Relaxed structures: HgAlBSnO6

In HgAlBSnO6, every Hg atom was replaced by Ca, Mn or Cd. Each began in the structure of HgAlBSnO6, and the atoms and the lattice relaxed within its symmetry.

HgAlBSnO6 (R3), relaxed in PBEsol (GPAW):
{"group": "R3", "cell": {"a": 5.117, "c": 15.646}, "sites": [["Al", "3a", 0, 0, 0.2466], ["B", "3a", 0, 0, 0.7578], ["Hg", "3a", 0, 0, 0.0055], ["O", "9b", 0.0207, 0.3418, 0.242], ["O", "9b", 0.0829, 0.7088, 0.4217], ["Sn", "3a", 0, 0, 0.4991]]}

CaAlBSnO6 (R3), relaxed in PBEsol (GPAW):
{"group": "R3", "cell": {"a": 5.046, "c": 16.045}, "sites": [["Al", "3a", 0, 0, 0.8], ["B", "3a", 0, 0, 0.2293], ["Ca", "3a", 0, 0, 0.0093], ["O", "9b", 0.0286, 0.3371, 0.4244], ["O", "9b", 0.0607, 0.6812, 0.8979], ["Sn", "3a", 0, 0, 0.4944]]}

CdAlBSnO6 (R3), relaxed in PBEsol (GPAW):
{"group": "R3", "cell": {"a": 5.066, "c": 15.293}, "sites": [["Al", "3a", 0, 0, 0.1991], ["B", "3a", 0, 0, 0.7676], ["Cd", "3a", 0, 0, 0.9868], ["O", "9b", 0.004, 0.3703, 0.9127], ["O", "9b", 0.0189, 0.7303, 0.7677], ["Sn", "3a", 0, 0, 0.5052]]}

MnAlBSnO6 (R3), held on the lattice of HgAlBSnO6, spin-polarized, relaxed in PBEsol (GPAW):
{"group": "R3", "cell": {"a": 5.116, "c": 15.643}, "sites": [["Al", "3a", 0, 0, 0.8038], ["B", "3a", 0, 0, 0.228], ["Mn", "3a", 0, 0, 0.0294], ["O", "9b", 0.0311, 0.341, 0.4207], ["O", "9b", 0.0647, 0.6853, 0.8946], ["Sn", "3a", 0, 0, 0.493]]}
